Relaxed crystal structures

Ca2FeReO6 (P21/c), relaxed in PBE:
{"group": "P2_1/n", "cell": {"a": 5.414, "b": 5.596, "c": 7.726, "beta": 90.18}, "sites": [["Ca", "4e", 0.9871, 0.0538, 0.2518], ["Fe", "2b", 0.5, 0, 0], ["Re", "2c", 0, 0.5, 0], ["O", "4e", 0.7103, 0.3026, 0.0446], ["O", "4e", 0.1926, 0.2134, 0.952], ["O", "4e", 0.0887, 0.4734, 0.2429]]}

Fe2SiO4 (Fd-3m), relaxed in PBE:
{"group": "Fd-3m", "origin": 2, "cell": {"a": 8.252}, "sites": [["Si", "8a", 0.125, 0.125, 0.125], ["Fe", "16d", 0.5, 0.5, 0.5], ["O", "32e", 0.2412, 0.2412, 0.2412]]}

CaMgSi2O6 (C2/c), no spin, relaxed in PBE:
{"group": "C2/c", "cell": {"a": 9.89, "b": 9.026, "c": 5.331, "beta": 106.51}, "sites": [["Ca", "4e", 0, 0.2988, 0.25], ["Mg", "4e", 0, 0.9073, 0.25], ["Si", "8f", 0.2862, 0.0931, 0.2334], ["O", "8f", 0.1155, 0.088, 0.143], ["O", "8f", 0.3627, 0.2491, 0.3205], ["O", "8f", 0.3499, 0.0149, 1.0032]]}

K3Fe2Si2O8 (P-4), relaxed in PBE:
{"group": "P-4", "cell": {"a": 5.603, "c": 7.69}, "sites": [["Si", "1a", 0, 0, 0], ["Si", "1d", 0.5, 0.5, 0.5], ["Fe", "2g", 0, 0.5, 0.2509], ["K", "2g", 0, 0.5, 0.7904], ["K", "1b", 0, 0, 0.5], ["O", "4h", 0.0918, 0.2202, 0.124], ["O", "4h", 0.6086, 0.7238, 0.6163]]}

Cs3Fe2Ti2O8 (P-4), relaxed in PBE:
{"group": "P-4", "cell": {"a": 6.043, "c": 8.458}, "sites": [["Ti", "1a", 0, 0, 0], ["Ti", "1d", 0.5, 0.5, 0.5], ["Fe", "2g", 0, 0.5, 0.2513], ["Cs", "2g", 0, 0.5, 0.7959], ["Cs", "1b", 0, 0, 0.5], ["O", "4h", 0.0458, 0.2392, 0.1278], ["O", "4h", 0.5578, 0.7451, 0.6207]]}

Cs2FeTiO4 (I-4), relaxed in PBE:
{"group": "I-4", "cell": {"a": 6.258, "c": 7.871}, "sites": [["Ti", "2a", 0, 0, 0], ["Fe", "2c", 0, 0.5, 0.25], ["Cs", "2d", 0, 0.5, 0.75], ["Cs", "2b", 0, 0, 0.5], ["O", "8g", 0.0737, 0.2288, 0.1345]]}

CsFeVO4 (I-4), relaxed in PBE:
{"group": "I-4", "cell": {"a": 5.921, "c": 8.376}, "sites": [["V", "2a", 0, 0, 0], ["Fe", "2c", 0, 0.5, 0.25], ["Cs", "2b", 0, 0, 0.5], ["O", "8g", 0.0186, 0.2392, 0.1199]]}

CsFeNbO4 (I-4), relaxed in PBE:
{"group": "I-4", "cell": {"a": 6.114, "c": 8.558}, "sites": [["Nb", "2a", 0, 0, 0], ["Fe", "2c", 0, 0.5, 0.25], ["Cs", "2b", 0, 0, 0.5], ["O", "8g", 0.0568, 0.243, 0.1251]]}

FeWO4 (F-43m), relaxed in PBE:
{"group": "F-43m", "cell": {"a": 8.585}, "sites": [["Fe", "4a", 0, 0, 0], ["W", "4c", 0.25, 0.25, 0.25], ["O", "16e", 0.1294, 0.1294, 0.1294]]}
